Relaxed structures from a DFT study of Ag at the Σ5 (001) twist grain boundary in fcc Cu

They can include metastable forms and reference structures, such as a clean host or a free molecule. Learned potentials proposed many of the starting structures, and made any amorphous part.

A periodic cell (AgCu149), relaxed in r2SCAN with the first 20 atoms held:
150
Lattice="5.6536 5.6536 0 -5.6536 5.6536 0 -2.8221 -0.5261 27.4167" pbc="T T T"
Cu 0.778 2.521 0.184
Cu -0.217 4.824 0.183
Cu -3.695 6.005 0.18
Cu 1.959 6.004 0.18
Cu -1.391 6.999 0.187
Cu 4.263 6.999 0.187
Cu 0.778 8.175 0.184
Cu -0.217 10.479 0.183
Cu -1.39 2.632 25.441
Cu -3.695 3.625 25.447
Cu -5.87 4.803 25.442
Cu -0.216 4.804 25.442
Cu -4.876 7.107 25.445
Cu 0.778 7.106 25.445
Cu -1.39 8.286 25.441
Cu -3.695 9.279 25.447
Cu -2.543 0.307 25.665
Cu -2.543 5.96 25.665
Cu -5.37 3.142 27.379
Cu 0.284 3.142 27.379
Cu -0.875 3.118 1.919
Cu -4.217 4.23 1.916
Cu 1.437 4.23 1.916
Cu -1.99 5.346 1.917
Cu 3.663 5.346 1.917
Cu -3.102 7.656 1.918
Cu 2.551 7.656 1.919
Cu -0.875 8.772 1.918
Cu 0.283 0.847 1.98
Cu 0.283 6.5 1.98
Cu -1.423 1.414 3.718
Cu 0.846 2.553 3.718
Cu -2.547 3.676 3.728
Cu 3.107 3.675 3.728
Cu -0.286 4.798 3.717
Cu -3.67 5.936 3.719
Cu 1.984 5.935 3.719
Cu -1.424 7.067 3.718
Cu 0.845 8.207 3.718
Cu -0.286 10.451 3.717
Cu 0.278 0.849 5.499
Cu -0.85 3.11 5.509
Cu -4.245 4.245 5.509
Cu 1.409 4.243 5.509
Cu -1.981 5.372 5.51
Cu 3.673 5.37 5.509
Cu 0.277 6.502 5.498
Cu -3.115 7.634 5.508
Cu 2.539 7.634 5.504
Cu -0.852 8.764 5.509
Cu -1.419 1.413 7.288
Cu 0.843 2.546 7.293
Cu -2.548 3.676 7.29
Cu -0.287 4.809 7.299
Cu -3.681 5.94 7.293
Cu 1.972 5.941 7.288
Cu -1.418 7.067 7.293
Cu 0.843 8.2 7.288
Cu -2.548 9.33 7.295
Cu -0.286 10.462 7.299
Cu -0.859 3.102 9.08
Cu -4.237 4.238 9.08
Cu 1.41 4.247 9.08
Cu -1.988 5.371 9.08
Cu 3.66 5.381 9.079
Cu -5.38 6.508 9.081
Cu 0.283 6.515 9.081
Cu -3.116 7.635 9.08
Cu 2.538 7.635 9.072
Cu -0.85 8.763 9.08
Cu -5.944 4.81 10.83
Cu -0.291 4.81 10.83
Cu -1.454 1.418 10.893
Cu 0.84 2.54 10.865
Cu -2.55 3.646 10.891
Cu -3.674 5.938 10.866
Cu 1.972 5.974 10.892
Cu -1.418 7.08 10.866
Cu 0.875 8.202 10.892
Cu -2.559 9.336 10.864
Cu -0.771 3.108 12.641
Cu -4.241 4.329 12.64
Cu 3.658 5.29 12.644
Cu 0.192 6.515 12.644
Cu 1.349 4.37 12.652
Cu -1.933 5.25 12.657
Cu -5.504 6.452 12.657
Cu -0.729 8.824 12.655
Cu -3.115 1.987 12.865
Ag -3.116 7.64 12.883
Cu -5.94 4.82 14.6
Cu -0.286 4.821 14.6
Cu -1.445 2.509 14.814
Cu -3.622 3.667 14.811
Cu 2.022 3.71 14.845
Cu -2.588 5.94 14.849
Cu 3.055 5.983 14.813
Cu -4.825 7.128 14.847
Cu 0.873 7.14 14.81
Cu -1.403 8.171 14.849
Cu -0.85 0.846 16.563
Cu -3.113 1.998 16.614
Cu 0.266 3.156 16.558
Cu -1.96 4.258 16.563
Cu -4.271 5.374 16.558
Cu 1.391 5.39 16.561
Cu -0.834 6.493 16.559
Cu -3.113 7.651 16.601
Cu 0.282 8.802 16.562
Cu -1.953 9.927 16.559
Cu 1.977 3.699 18.348
Cu -2.547 5.949 18.346
Cu -4.814 7.087 18.347
Cu -1.408 8.217 18.347
Cu -1.408 2.563 18.356
Cu -3.677 3.699 18.357
Cu -5.937 4.824 18.363
Cu -0.283 4.824 18.363
Cu 3.107 5.949 18.355
Cu 0.839 7.087 18.357
Cu -0.849 0.868 20.136
Cu -3.112 1.998 20.13
Cu -5.372 3.129 20.146
Cu 0.284 3.128 20.144
Cu -1.978 4.259 20.135
Cu -4.24 5.391 20.134
Cu 1.412 5.388 20.136
Cu -0.852 6.523 20.135
Cu -3.112 7.651 20.124
Cu -1.979 9.91 20.134
Cu -2.545 0.302 21.909
Cu -1.422 2.563 21.919
Cu -3.667 3.694 21.919
Cu -5.937 4.833 21.92
Cu -0.283 4.832 21.92
Cu -2.546 5.957 21.909
Cu -4.805 7.079 21.919
Cu 0.848 7.079 21.919
Cu -1.423 8.216 21.919
Cu -3.667 9.347 21.919
Cu -3.101 1.973 23.714
Cu -5.369 3.129 23.652
Cu 0.284 3.129 23.652
Cu -1.99 4.285 23.714
Cu -4.215 5.4 23.715
Cu 1.439 5.4 23.715
Cu -6.527 6.512 23.713
Cu -0.873 6.512 23.713
Cu -3.101 7.627 23.715
Cu -1.989 9.938 23.714

A periodic cell (AgCu149), relaxed in r2SCAN with the first 20 atoms held:
150
Lattice="5.6536 5.6536 0 -5.6536 5.6536 0 -2.8221 -0.5261 27.4167" pbc="T T T"
Cu 0.778 2.521 0.184
Cu -0.217 4.824 0.183
Cu -3.695 6.005 0.18
Cu 1.959 6.004 0.18
Cu -1.391 6.999 0.187
Cu 4.263 6.999 0.187
Cu 0.778 8.175 0.184
Cu -0.217 10.479 0.183
Cu -1.39 2.632 25.441
Cu -3.695 3.625 25.447
Cu -5.87 4.803 25.442
Cu -0.216 4.804 25.442
Cu -4.876 7.107 25.445
Cu 0.778 7.106 25.445
Cu -1.39 8.286 25.441
Cu -3.695 9.279 25.447
Cu -2.543 0.307 25.665
Cu -2.543 5.96 25.665
Cu -5.37 3.142 27.379
Cu 0.284 3.142 27.379
Cu -0.875 3.118 1.918
Cu -4.217 4.23 1.916
Cu 1.437 4.23 1.916
Cu -1.99 5.345 1.917
Cu 3.664 5.346 1.917
Cu -3.102 7.656 1.919
Cu 2.552 7.656 1.918
Cu -0.875 8.772 1.918
Cu 0.283 0.847 1.98
Cu 0.283 6.501 1.98
Cu -1.422 1.414 3.718
Cu 0.846 2.553 3.718
Cu -2.546 3.675 3.728
Cu 3.108 3.676 3.728
Cu -0.285 4.798 3.717
Cu -3.669 5.935 3.718
Cu 1.985 5.935 3.718
Cu -1.422 7.067 3.718
Cu 0.846 8.207 3.718
Cu -0.285 10.451 3.718
Cu 0.279 0.849 5.498
Cu -0.85 3.111 5.508
Cu -4.243 4.244 5.509
Cu 1.41 4.244 5.509
Cu -1.979 5.371 5.509
Cu 3.674 5.371 5.509
Cu 0.279 6.501 5.498
Cu -3.113 7.634 5.507
Cu 2.54 7.634 5.507
Cu -0.85 8.763 5.509
Cu -1.416 1.414 7.29
Cu 0.843 2.548 7.291
Cu -2.545 3.677 7.293
Cu -0.285 4.809 7.302
Cu -3.679 5.94 7.29
Cu 1.972 5.939 7.291
Cu -1.415 7.065 7.291
Cu 0.844 8.199 7.29
Cu -2.548 9.33 7.292
Cu -0.285 10.462 7.297
Cu -0.851 3.106 9.086
Cu -4.238 4.244 9.076
Cu 1.415 4.244 9.086
Cu -1.989 5.374 9.085
Cu 3.665 5.374 9.076
Cu -5.375 6.511 9.077
Cu 0.279 6.511 9.086
Cu -3.114 7.635 9.07
Cu 2.54 7.635 9.069
Cu -0.851 8.759 9.076
Cu -5.942 4.81 10.824
Cu -0.288 4.81 10.837
Cu -1.438 1.417 10.878
Cu 0.872 2.533 10.88
Cu -2.563 3.651 10.879
Cu -3.68 5.96 10.877
Cu 1.99 5.968 10.88
Cu -1.446 7.087 10.881
Cu 0.865 8.203 10.876
Cu -2.548 9.312 10.876
Cu -0.807 3.1 12.597
Cu -4.274 4.299 12.629
Cu 1.422 4.289 12.593
Cu -2.001 5.331 12.597
Cu 3.696 5.32 12.633
Cu -5.43 6.478 12.632
Cu 0.235 6.523 12.595
Cu -0.797 8.796 12.631
Cu -3.113 1.987 12.843
Cu -3.114 7.641 12.844
Cu -5.94 4.821 14.578
Ag -0.285 4.821 14.558
Cu -1.472 2.439 14.791
Cu 2.102 3.641 14.786
Cu -3.594 3.702 14.8
Cu 3.026 5.948 14.801
Cu -2.67 6.009 14.789
Cu -4.816 7.169 14.798
Cu 0.899 7.21 14.785
Cu -1.41 8.133 14.803
Cu -0.849 0.834 16.547
Cu -4.276 5.39 16.546
Cu 0.281 8.815 16.547
Cu -1.947 9.913 16.548
Cu -3.113 1.997 16.608
Cu 0.274 3.126 16.573
Cu -1.983 4.266 16.575
Cu 1.413 5.382 16.572
Cu -0.842 6.522 16.574
Cu -3.113 7.651 16.608
Cu -1.411 2.56 18.353
Cu -3.683 3.702 18.354
Cu 1.98 3.696 18.353
Cu -5.937 4.824 18.361
Cu -0.283 4.824 18.353
Cu 3.113 5.946 18.352
Cu -2.55 5.952 18.351
Cu -4.818 7.081 18.354
Cu 0.842 7.09 18.353
Cu -1.405 8.223 18.353
Cu -0.851 0.868 20.138
Cu -3.112 1.998 20.127
Cu -5.371 3.129 20.148
Cu 0.282 3.129 20.142
Cu -1.978 4.259 20.132
Cu -4.242 5.39 20.138
Cu 1.412 5.389 20.132
Cu -0.85 6.522 20.133
Cu -3.112 7.651 20.127
Cu -1.977 9.912 20.137
Cu -2.547 0.303 21.909
Cu -1.422 2.563 21.919
Cu -3.666 3.693 21.919
Cu -5.937 4.833 21.923
Cu -0.283 4.833 21.919
Cu -2.545 5.956 21.908
Cu -4.805 7.08 21.919
Cu 0.848 7.078 21.918
Cu -1.423 8.215 21.919
Cu -3.668 9.348 21.918
Cu -3.101 1.973 23.714
Cu -5.369 3.128 23.652
Cu 0.284 3.129 23.652
Cu -1.989 4.285 23.714
Cu -4.214 5.4 23.715
Cu 1.439 5.4 23.715
Cu -6.527 6.512 23.713
Cu -0.873 6.511 23.713
Cu -3.101 7.627 23.714
Cu -1.99 9.938 23.714

A periodic cell (AgCu149), relaxed in r2SCAN with the first 20 atoms held:
150
Lattice="5.6536 5.6536 0 -5.6536 5.6536 0 -2.8221 -0.5261 27.4167" pbc="T T T"
Cu 0.778 2.521 0.184
Cu -0.217 4.824 0.183
Cu -3.695 6.005 0.18
Cu 1.959 6.004 0.18
Cu -1.391 6.999 0.187
Cu 4.263 6.999 0.187
Cu 0.778 8.175 0.184
Cu -0.217 10.479 0.183
Cu -1.39 2.632 25.441
Cu -3.695 3.625 25.447
Cu -5.87 4.803 25.442
Cu -0.216 4.804 25.442
Cu -4.876 7.107 25.445
Cu 0.778 7.106 25.445
Cu -1.39 8.286 25.441
Cu -3.695 9.279 25.447
Cu -2.543 0.307 25.665
Cu -2.543 5.96 25.665
Cu -5.37 3.142 27.379
Cu 0.284 3.142 27.379
Cu -0.876 3.104 1.917
Cu -4.218 4.216 1.915
Cu 1.436 4.215 1.915
Cu -1.991 5.331 1.914
Cu 3.662 5.331 1.914
Cu -3.103 7.641 1.92
Cu 2.55 7.641 1.92
Cu -0.876 8.758 1.918
Cu 0.282 0.832 1.979
Cu 0.282 6.486 1.98
Cu -1.425 1.385 3.716
Cu 0.844 2.524 3.717
Cu -2.549 3.647 3.726
Cu 3.105 3.647 3.726
Cu -0.288 4.769 3.715
Cu -3.672 5.906 3.717
Cu 1.982 5.906 3.717
Cu -1.426 7.039 3.716
Cu 0.843 8.179 3.717
Cu -0.288 10.424 3.715
Cu 0.275 0.807 5.497
Cu -0.854 3.067 5.506
Cu -4.248 4.203 5.508
Cu 1.406 4.2 5.506
Cu -1.984 5.328 5.506
Cu 3.671 5.328 5.507
Cu 0.275 6.46 5.494
Cu -3.118 7.591 5.504
Cu 2.537 7.593 5.504
Cu -0.854 8.723 5.507
Cu -1.422 1.358 7.289
Cu 0.838 2.489 7.292
Cu -2.551 3.622 7.29
Cu -0.288 4.752 7.295
Cu -3.686 5.886 7.29
Cu 1.966 5.884 7.283
Cu -1.421 7.009 7.283
Cu 0.839 8.145 7.285
Cu -2.555 9.274 7.289
Cu -0.291 10.408 7.3
Cu -0.861 3.036 9.079
Cu -4.239 4.176 9.076
Cu 1.404 4.176 9.082
Cu -1.989 5.309 9.074
Cu 3.646 5.307 9.071
Cu -5.384 6.441 9.087
Cu 0.276 6.44 9.078
Cu -3.116 7.567 9.07
Cu 2.528 7.567 9.065
Cu -0.858 8.682 9.066
Cu -5.97 4.705 10.794
Cu -0.307 4.73 10.831
Cu -1.484 1.341 10.872
Cu 0.858 2.454 10.87
Cu -2.558 3.582 10.879
Cu -3.651 5.88 10.874
Cu 1.962 5.878 10.896
Cu -1.424 7.002 10.883
Cu 0.87 8.111 10.875
Cu -2.565 9.236 10.873
Cu -5.476 6.333 12.499
Cu -0.801 3.01 12.626
Cu -4.267 4.219 12.6
Cu 1.339 4.186 12.607
Cu 0.219 6.409 12.64
Cu -0.764 8.723 12.627
Cu -1.966 5.204 12.663
Cu 3.623 5.206 12.669
Cu -3.122 1.943 12.847
Cu -3.019 7.58 12.779
Cu -5.981 4.791 14.564
Cu -0.235 4.836 14.589
Ag -4.818 7.268 14.662
Cu -1.532 2.66 14.84
Cu -3.665 3.758 14.816
Cu 2.164 3.837 14.774
Cu -2.529 5.987 14.821
Cu 3.108 6.093 14.814
Cu 0.873 7.198 14.78
Cu -1.431 8.173 14.813
Cu 1.421 5.448 16.541
Cu -0.855 0.923 16.571
Cu -3.132 2.064 16.622
Cu 0.282 3.251 16.575
Cu -1.969 4.333 16.585
Cu -4.27 5.435 16.553
Cu -0.812 6.538 16.555
Cu -3.087 7.717 16.609
Cu 0.269 8.845 16.554
Cu -1.928 9.985 16.565
Cu -4.808 7.142 18.342
Cu -2.542 0.347 18.356
Cu -1.406 2.618 18.357
Cu -3.684 3.751 18.36
Cu 1.991 3.752 18.352
Cu -5.93 4.877 18.363
Cu -0.271 4.88 18.369
Cu -2.543 6.003 18.351
Cu 0.844 7.13 18.361
Cu -1.396 8.262 18.355
Cu -0.845 0.909 20.136
Cu -3.108 2.036 20.13
Cu -5.368 3.167 20.149
Cu 0.289 3.167 20.144
Cu -1.976 4.298 20.134
Cu -4.239 5.433 20.137
Cu 1.419 5.427 20.141
Cu -0.848 6.56 20.141
Cu -3.109 7.691 20.127
Cu -1.971 9.95 20.136
Cu -2.541 0.328 21.91
Cu -1.42 2.59 21.919
Cu -3.664 3.721 21.919
Cu -5.933 4.859 21.922
Cu -0.281 4.857 21.921
Cu -2.544 5.982 21.91
Cu -4.803 7.106 21.92
Cu 0.851 7.105 21.921
Cu -1.421 8.243 21.921
Cu -3.664 9.374 21.92
Cu -3.099 1.987 23.713
Cu -5.368 3.143 23.652
Cu 0.285 3.143 23.652
Cu -1.988 4.298 23.716
Cu -4.213 5.413 23.717
Cu 1.441 5.413 23.716
Cu -6.525 6.526 23.713
Cu -0.872 6.525 23.713
Cu -3.1 7.641 23.714
Cu -1.988 9.952 23.716

A periodic cell (AgCu149), relaxed in r2SCAN with the first 20 atoms held:
150
Lattice="5.6536 5.6536 0 -5.6536 5.6536 0 -2.8221 -0.5261 27.4167" pbc="T T T"
Cu 0.778 2.521 0.184
Cu -0.217 4.824 0.183
Cu -3.695 6.005 0.18
Cu 1.959 6.004 0.18
Cu -1.391 6.999 0.187
Cu 4.263 6.999 0.187
Cu 0.778 8.175 0.184
Cu -0.217 10.479 0.183
Cu -1.39 2.632 25.441
Cu -3.695 3.625 25.447
Cu -5.87 4.803 25.442
Cu -0.216 4.804 25.442
Cu -4.876 7.107 25.445
Cu 0.778 7.106 25.445
Cu -1.39 8.286 25.441
Cu -3.695 9.279 25.447
Cu -2.543 0.307 25.665
Cu -2.543 5.96 25.665
Cu -5.37 3.142 27.379
Cu 0.284 3.142 27.379
Cu -0.873 3.104 1.918
Cu -4.214 4.215 1.915
Cu 1.439 4.215 1.914
Cu -1.988 5.331 1.914
Cu 3.665 5.331 1.914
Cu -3.1 7.641 1.92
Cu 2.553 7.641 1.919
Cu -0.873 8.758 1.918
Cu 0.285 0.832 1.979
Cu 0.285 6.486 1.979
Cu -1.42 1.384 3.716
Cu 0.849 2.525 3.717
Cu -2.543 3.647 3.726
Cu 3.11 3.647 3.726
Cu -0.281 4.769 3.716
Cu -3.666 5.907 3.717
Cu 1.988 5.906 3.717
Cu -1.419 7.039 3.717
Cu 0.85 8.178 3.717
Cu -0.282 10.423 3.714
Cu 0.283 0.806 5.495
Cu -0.846 3.067 5.507
Cu -4.24 4.202 5.506
Cu 1.415 4.201 5.508
Cu -1.975 5.329 5.505
Cu 3.679 5.327 5.506
Cu 0.285 6.46 5.495
Cu -3.109 7.593 5.505
Cu 2.545 7.591 5.504
Cu -0.845 8.722 5.505
Cu -1.412 1.354 7.287
Cu 0.848 2.489 7.289
Cu -2.542 3.622 7.287
Cu -0.28 4.753 7.295
Cu -3.676 5.886 7.284
Cu 1.981 5.883 7.289
Cu -1.408 7.013 7.283
Cu 0.852 8.145 7.288
Cu -2.539 9.275 7.292
Cu -0.28 10.406 7.298
Cu -0.857 3.037 9.071
Cu -4.226 4.181 9.077
Cu 1.419 4.171 9.074
Cu -1.983 5.313 9.071
Cu 3.673 5.301 9.089
Cu -5.371 6.44 9.08
Cu 0.285 6.441 9.075
Cu -3.101 7.561 9.062
Cu 2.548 7.564 9.069
Cu -0.836 8.688 9.08
Cu -5.914 4.725 10.827
Cu -0.306 4.723 10.815
Cu -1.446 1.355 10.884
Cu 0.856 2.455 10.852
Cu -2.559 3.598 10.882
Cu -3.64 5.906 10.884
Cu 1.97 5.863 10.866
Cu -1.405 6.994 10.898
Cu 0.899 8.109 10.873
Cu -2.547 9.189 10.861
Cu -0.841 3.033 12.624
Cu 1.292 4.125 12.602
Cu -4.258 4.272 12.628
Cu 0.281 6.347 12.628
Cu -5.36 6.457 12.621
Cu -1.955 5.243 12.661
Cu -0.66 8.606 12.668
Ag 3.66 5.171 12.776
Cu -3.154 1.999 12.878
Cu -3.059 7.606 12.853
Cu -0.293 4.846 14.596
Cu -5.846 4.864 14.662
Cu -1.437 2.569 14.842
Cu -3.588 3.723 14.813
Cu 2.029 3.78 14.815
Cu -2.602 6.033 14.803
Cu -4.787 7.236 14.779
Cu 0.803 7.233 14.773
Cu -1.483 8.255 14.835
Cu 3.013 6.108 14.942
Cu -0.859 6.564 16.543
Cu -0.819 0.909 16.564
Cu -3.138 2.084 16.642
Cu 0.274 3.207 16.557
Cu -1.954 4.331 16.563
Cu -4.247 5.441 16.555
Cu 1.347 5.448 16.565
Cu -3.129 7.712 16.606
Cu 0.266 8.86 16.562
Cu -1.965 9.988 16.567
Cu -2.553 0.348 18.344
Cu -1.418 8.268 18.35
Cu -1.407 2.614 18.355
Cu -3.683 3.759 18.365
Cu 1.968 3.752 18.352
Cu -5.938 4.875 18.361
Cu -0.293 4.875 18.367
Cu -2.548 6.003 18.354
Cu -4.813 7.135 18.358
Cu 0.822 7.137 18.36
Cu -0.855 0.906 20.135
Cu -3.117 2.035 20.125
Cu -5.378 3.169 20.147
Cu 0.28 3.167 20.147
Cu -1.981 4.297 20.139
Cu -4.245 5.431 20.141
Cu 1.408 5.429 20.136
Cu -0.857 6.562 20.142
Cu -3.114 7.692 20.13
Cu -1.983 9.952 20.132
Cu -2.549 0.329 21.909
Cu -1.426 2.589 21.92
Cu -3.67 3.72 21.919
Cu -5.941 4.859 21.922
Cu -0.285 4.858 21.922
Cu -2.549 5.983 21.912
Cu -4.809 7.107 21.92
Cu 0.846 7.106 21.919
Cu -1.426 8.245 21.922
Cu -3.669 9.375 21.92
Cu -3.102 1.987 23.713
Cu -5.371 3.143 23.652
Cu 0.282 3.143 23.653
Cu -1.991 4.298 23.716
Cu -4.217 5.413 23.716
Cu 1.438 5.414 23.716
Cu -6.529 6.525 23.713
Cu -0.874 6.525 23.713
Cu -3.102 7.641 23.714
Cu -1.991 9.953 23.717

A periodic cell (AgCu149), relaxed in r2SCAN with the first 20 atoms held:
150
Lattice="5.6536 5.6536 0 -5.6536 5.6536 0 -2.8221 -0.5261 27.4167" pbc="T T T"
Cu 0.778 2.521 0.184
Cu -0.217 4.824 0.183
Cu -3.695 6.005 0.18
Cu 1.959 6.004 0.18
Cu -1.391 6.999 0.187
Cu 4.263 6.999 0.187
Cu 0.778 8.175 0.184
Cu -0.217 10.479 0.183
Cu -1.39 2.632 25.441
Cu -3.695 3.625 25.447
Cu -5.87 4.803 25.442
Cu -0.216 4.804 25.442
Cu -4.876 7.107 25.445
Cu 0.778 7.106 25.445
Cu -1.39 8.286 25.441
Cu -3.695 9.279 25.447
Cu -2.543 0.307 25.665
Cu -2.543 5.96 25.665
Cu -5.37 3.142 27.379
Cu 0.284 3.142 27.379
Cu -0.889 3.117 1.916
Cu -4.23 4.228 1.917
Cu 1.423 4.228 1.917
Cu -2.003 5.344 1.915
Cu 3.65 5.344 1.915
Cu -3.116 7.654 1.918
Cu 2.538 7.654 1.918
Cu -0.889 8.771 1.916
Cu 0.269 0.845 1.979
Cu 0.269 6.498 1.98
Cu -1.45 1.41 3.715
Cu 0.818 2.55 3.716
Cu -2.573 3.672 3.727
Cu 3.08 3.672 3.726
Cu -0.313 4.794 3.716
Cu -3.696 5.932 3.717
Cu 1.958 5.932 3.718
Cu -1.45 7.064 3.716
Cu 0.819 8.204 3.716
Cu -0.313 10.448 3.715
Cu 0.237 0.844 5.495
Cu -0.891 3.105 5.508
Cu -4.284 4.24 5.505
Cu 1.37 4.237 5.506
Cu -2.021 5.366 5.507
Cu 3.634 5.365 5.506
Cu 0.239 6.497 5.494
Cu -3.155 7.628 5.504
Cu 2.501 7.629 5.504
Cu -0.891 8.759 5.505
Cu -1.469 1.404 7.29
Cu 0.789 2.538 7.289
Cu -2.602 3.672 7.292
Cu 3.054 3.667 7.29
Cu -0.338 4.803 7.295
Cu -3.738 5.935 7.287
Cu 1.921 5.93 7.282
Cu -1.469 7.061 7.285
Cu 0.791 8.194 7.284
Cu -0.339 10.456 7.298
Cu -0.922 3.101 9.074
Cu -4.308 4.238 9.079
Cu 1.348 4.236 9.074
Cu -2.056 5.379 9.071
Cu 3.595 5.357 9.08
Cu -5.446 6.502 9.091
Cu 0.22 6.503 9.072
Cu -3.182 7.626 9.069
Cu 2.469 7.62 9.063
Cu -0.912 8.744 9.077
Cu -6.025 4.779 10.827
Cu -0.372 4.826 10.814
Cu -1.559 1.414 10.862
Cu 0.77 2.551 10.865
Cu -2.639 3.666 10.851
Cu 1.9 5.924 10.898
Cu -3.741 5.966 10.884
Cu -1.497 7.08 10.884
Cu 0.813 8.16 10.883
Cu -2.638 9.276 10.873
Cu -0.97 3.228 12.601
Cu -4.294 4.228 12.618
Cu 1.25 4.24 12.626
Cu -2.065 5.362 12.627
Cu -0.821 8.776 12.63
Cu 3.509 5.179 12.674
Cu 0.15 6.473 12.659
Ag -5.577 6.514 12.775
Cu -3.146 1.931 12.854
Cu -3.099 7.68 12.88
Cu -0.261 4.827 14.594
Cu -5.898 4.726 14.663
Cu -1.332 2.508 14.816
Cu -3.525 3.673 14.78
Cu 2.124 3.736 14.776
Cu -2.539 5.975 14.84
Cu 3.146 6.019 14.834
Cu 0.922 7.144 14.799
Cu -1.391 8.129 14.818
Cu -4.655 7.182 14.941
Cu 1.453 5.4 16.542
Cu -0.774 0.851 16.567
Cu -3.051 2.014 16.606
Cu 0.339 3.191 16.566
Cu -1.901 4.266 16.558
Cu -4.201 5.359 16.562
Cu -0.778 6.494 16.562
Cu -3.027 7.677 16.643
Cu 0.332 8.786 16.556
Cu -1.903 9.927 16.564
Cu -2.496 0.305 18.349
Cu -4.762 7.094 18.346
Cu -1.355 2.572 18.352
Cu -3.629 3.697 18.358
Cu 2.027 3.716 18.361
Cu -5.886 4.825 18.361
Cu -0.232 4.834 18.367
Cu -2.496 5.948 18.354
Cu 0.893 7.088 18.355
Cu -1.348 8.223 18.365
Cu -3.072 2 20.13
Cu 0.321 3.133 20.146
Cu -1.94 4.261 20.137
Cu -4.204 5.394 20.135
Cu 1.452 5.396 20.141
Cu -6.464 6.527 20.133
Cu -0.812 6.526 20.14
Cu -3.074 7.656 20.125
Cu -1.938 9.919 20.137
Cu -5.33 3.132 20.151
Cu -2.518 0.305 21.911
Cu -1.396 2.564 21.92
Cu -3.639 3.697 21.921
Cu -5.909 4.836 21.922
Cu -0.257 4.835 21.922
Cu -2.521 5.959 21.909
Cu -4.779 7.082 21.919
Cu 0.876 7.082 21.922
Cu -1.397 8.22 21.919
Cu -3.641 9.35 21.92
Cu -3.087 1.975 23.716
Cu -5.356 3.13 23.652
Cu 0.298 3.13 23.652
Cu -1.976 4.286 23.714
Cu -4.201 5.402 23.718
Cu 1.453 5.401 23.718
Cu -6.513 6.513 23.712
Cu -0.86 6.513 23.712
Cu -3.087 7.628 23.715
Cu -1.976 9.94 23.714
